Relaxed structures: Mo4MnB2Si

In Mo4MnB2Si, one Mo atom in 16 was replaced by Cr, Fe or Re. All runs used one cell of 32 atoms, in which the atoms and the lattice relaxed.

Mo4MnB2Si (Fmmm), spin-polarized, not the ground state, relaxed in PBEsol:
{"group": "Fmmm", "cell": {"a": 8.3, "b": 8.303, "c": 11.007}, "sites": [["B", "8g", 0.1222, 0, 0.5], ["B", "8h", 0, 0.1225, 0], ["Mn", "8e", 0.25, 0.25, 0], ["Mo", "16m", 0, 0.1685, 0.3636], ["Mo", "16n", 0.1683, 0, 0.1364], ["Si", "8f", 0.25, 0.25, 0.25]]}

Mo4MnB2Si (Fmmm), spin-polarized, not the ground state, relaxed in r2SCAN (doubtful):
{"group": "Fmmm", "cell": {"a": 8.368, "b": 8.37, "c": 11.08}, "sites": [["B", "8g", 0.1198, 0, 0], ["B", "8h", 0, 0.1197, 0.5], ["Mn", "8e", 0.25, 0.25, 0], ["Mo", "16m", 0, 0.1686, 0.1365], ["Mo", "16n", 0.1686, 0, 0.3635], ["Si", "8f", 0.25, 0.25, 0.25]]}

Cr substituting for Mo in Mo4MnB2Si (Fmmm), 1 in 16, spin-polarized, not the ground state, relaxed in PBEsol:
32
Lattice="-2.914 2.9259 -5.4818 2.9259 -2.914 -5.4818 -5.8646 -5.8646 0.0127" pbc="T T T"
Mo -3.919 -4.867 -9.456
Mo -1.937 -0.969 -9.468
Si -2.977 -2.897 -8.262
Si 0.006 0.008 -8.214
Mo -3.908 -6.828 -6.959
Mo -1.935 -4.855 -6.992
Mo -4.859 -3.915 -6.962
Mo -0.993 -1.952 -6.983
Mo -3.916 -0.996 -6.976
Mo -1.935 0.985 -6.974
Mn -2.939 -8.773 -5.471
Mn -5.853 -5.859 -5.471
B -6.575 -3.655 -5.469
B -0.754 -3.674 -5.457
B -5.131 -2.211 -5.471
B 0.736 -2.184 -5.483
B -2.215 -0.721 -5.481
B -3.641 0.705 -5.481
B -2.204 -6.512 -5.445
Mn -0.027 -5.832 -5.446
B -3.592 -5.124 -5.445
Mn -2.912 -2.947 -5.446
Mo -3.897 -6.817 -3.963
Cr -1.945 -4.865 -4.03
Mo -4.873 -3.925 -3.975
Mo -0.975 -1.943 -3.987
Mo -3.912 -0.992 -3.971
Mo -1.939 0.981 -3.98
Si -2.902 -2.983 -2.78
Si 0.002 0 -2.733
Mo -3.921 -4.865 -1.481
Mo -1.958 -0.999 -1.501

Cr substituting for Mo in Mo4MnB2Si (Fmmm), 1 in 16, spin-polarized, not the ground state, relaxed in r2SCAN (doubtful):
32
Lattice="-2.9428 2.9508 -5.5269 2.9508 -2.9428 -5.5269 -5.9101 -5.9101 0.0086" pbc="T T T"
Mo -3.946 -4.903 -9.542
Mo -1.955 -0.988 -9.549
Si -2.985 -2.932 -8.312
Si 0.006 0.005 -8.289
Mo -3.942 -6.889 -7.02
Mo -1.95 -4.897 -7.033
Mo -4.908 -3.95 -7.034
Mo -0.998 -1.958 -7.044
Mo -3.953 -1.006 -7.029
Mo -1.951 0.995 -7.032
Mn -2.958 -8.847 -5.521
B -2.242 -6.571 -5.494
Mn -5.9 -5.905 -5.521
Mn -0.019 -5.887 -5.512
B -3.624 -5.188 -5.494
B -6.614 -3.667 -5.518
B -0.719 -3.666 -5.514
Mn -2.94 -2.966 -5.512
B -5.19 -2.243 -5.526
B 0.713 -2.234 -5.533
B -2.25 -0.709 -5.526
B -3.656 0.697 -5.526
Mo -3.943 -6.89 -4.004
Cr -1.963 -4.909 -4.021
Mo -4.907 -3.95 -4.015
Mo -0.992 -1.959 -4.023
Mo -3.948 -1.001 -3.998
Mo -1.956 0.991 -4.012
Si -2.936 -2.989 -2.785
Si 0.001 0.002 -2.762
Mo -3.954 -4.912 -1.507
Mo -1.962 -1.002 -1.517

Fe substituting for Mo in Mo4MnB2Si (Fmmm), 1 in 16, spin-polarized, not the ground state, relaxed in PBEsol:
32
Lattice="-2.903 2.922 -5.4949 2.922 -2.903 -5.4949 -5.8607 -5.8607 0.0205" pbc="T T T"
Mo -3.912 -4.863 -9.474
Mo -1.918 -0.962 -9.495
Si -2.993 -2.879 -8.291
Si 0.011 0.015 -8.23
Mo -3.897 -6.81 -6.965
Mo -1.928 -4.84 -7.026
Mo -4.85 -3.917 -6.964
Mo -0.996 -1.946 -7.005
Mo -3.919 -1.006 -6.969
Mo -1.928 0.984 -6.984
Mn -2.939 -8.756 -5.478
Mn -5.843 -5.852 -5.478
Mn -0.031 -5.813 -5.453
B -6.57 -3.657 -5.469
B -0.743 -3.655 -5.469
Mn -2.901 -2.944 -5.453
B -5.124 -2.211 -5.477
B 0.734 -2.179 -5.504
B -2.218 -0.714 -5.49
B -3.627 0.695 -5.49
B -2.203 -6.488 -5.441
B -3.576 -5.115 -5.441
Fe -1.924 -4.836 -4.061
Mo -3.897 -6.809 -3.966
Mo -4.872 -3.922 -3.979
Mo -0.971 -1.927 -4
Mo -3.907 -0.994 -3.961
Mo -1.934 0.978 -3.984
Si -2.889 -3.002 -2.797
Si 0.005 0.002 -2.735
Mo -3.927 -4.86 -1.469
Mo -1.955 -1.005 -1.51

Fe substituting for Mo in Mo4MnB2Si (Fmmm), 1 in 16, spin-polarized, not the ground state, relaxed in r2SCAN (doubtful):
32
Lattice="-2.9329 2.9473 -5.5347 2.9473 -2.9329 -5.5347 -5.9137 -5.9137 0.0155" pbc="T T T"
Mo -1.938 -0.973 -9.564
Mo -3.95 -4.909 -9.544
Si -2.997 -2.917 -8.332
Si 0.008 0.011 -8.295
Mo -1.952 -4.892 -7.082
Mo -1.003 -1.956 -7.054
Mo -3.937 -6.877 -7.03
Mo -4.898 -3.953 -7.029
Mo -3.958 -1.018 -7.024
Mo -1.946 0.994 -7.037
Mn -2.966 -8.839 -5.522
B -2.245 -6.561 -5.495
Mn -5.899 -5.906 -5.522
Mn -0.039 -5.87 -5.499
B -3.621 -5.185 -5.495
B -6.612 -3.672 -5.513
B -0.714 -3.655 -5.527
Mn -2.93 -2.979 -5.499
B -5.191 -2.251 -5.524
B 0.717 -2.224 -5.548
B -2.25 -0.708 -5.533
B -3.648 0.69 -5.533
Mo -3.941 -6.881 -4.002
Fe -1.964 -4.904 -4.043
Mo -4.916 -3.958 -4.009
Mo -0.98 -1.945 -4.03
Mo -3.942 -1.002 -3.992
Mo -1.951 0.989 -4.014
Si -2.925 -3.005 -2.797
Si 0.004 0.001 -2.76
Mo -3.96 -4.906 -1.495
Mo -1.964 -1.01 -1.52

Re substituting for Mo in Mo4MnB2Si (Fmmm), 1 in 16, spin-polarized, not the ground state, relaxed in PBEsol:
32
Lattice="-2.9282 2.9324 -5.5027 2.9324 -2.9282 -5.5027 -5.8639 -5.8639 0.0046" pbc="T T T"
Mo -3.919 -4.873 -9.502
Mo -1.939 -0.982 -9.507
Si -2.942 -2.92 -8.262
Si 0.002 0.001 -8.25
Mo -3.914 -6.844 -6.994
Mo -1.942 -4.872 -7.006
Mo -4.874 -3.914 -7.002
Mo -0.988 -1.947 -7.002
Mo -3.917 -0.987 -7.002
Mo -1.941 0.989 -7
B -2.207 -6.57 -5.494
B -3.639 -5.137 -5.494
B -0.728 -3.658 -5.492
B -6.579 -3.649 -5.496
Mn -2.932 -2.926 -5.496
B -5.142 -2.212 -5.498
B 0.724 -2.206 -5.501
B -2.217 -0.715 -5.501
Mn -5.856 -0.002 -5.496
Mn 0.001 0.003 -5.504
B -3.645 0.714 -5.501
Mo -3.913 -6.843 -3.991
Re -1.943 -4.874 -4.023
Mo -4.876 -3.921 -3.999
Mo -0.985 -1.941 -4.004
Mo -3.918 -0.988 -3.995
Mo -1.942 0.988 -3.999
Si -2.923 -2.945 -2.76
Si -0.001 0 -2.747
Mo -3.916 -4.876 -1.499
Mo -1.949 -0.991 -1.5
Mn 0 -0.001 -0.001

Re substituting for Mo in Mo4MnB2Si (Fmmm), 1 in 16, spin-polarized, not the ground state, relaxed in r2SCAN (doubtful):
32
Lattice="-2.9506 2.9547 -5.5389 2.9547 -2.9506 -5.5389 -5.9118 -5.9118 0.0044" pbc="T T T"
Mo -3.951 -4.912 -9.562
Mo -1.955 -0.99 -9.567
Si -2.968 -2.942 -8.317
Si 0.002 0 -8.304
Mo -1.958 -4.911 -7.058
Mo -4.914 -3.947 -7.051
Mo -0.997 -1.962 -7.051
Mo -3.946 -6.899 -7.041
Mo -3.952 -1 -7.048
Mo -1.956 0.997 -7.047
B -2.242 -6.607 -5.529
B -3.655 -5.195 -5.529
B -6.616 -3.664 -5.531
B -0.717 -3.67 -5.529
Mn -2.955 -2.952 -5.534
B -5.201 -2.248 -5.534
B 0.714 -2.239 -5.539
B -2.251 -0.705 -5.537
Mn -5.905 -0.002 -5.534
Mn 0.002 0.002 -5.539
B -3.658 0.701 -5.537
Re -1.956 -4.908 -4.052
Mo -3.946 -6.899 -4.016
Mo -4.914 -3.954 -4.023
Mo -0.992 -1.957 -4.028
Mo -3.952 -0.999 -4.017
Mo -1.956 0.997 -4.023
Si -2.945 -2.971 -2.779
Si -0.002 0 -2.766
Mo -3.949 -4.916 -1.512
Mo -1.964 -0.999 -1.512
Mn 0 0 0
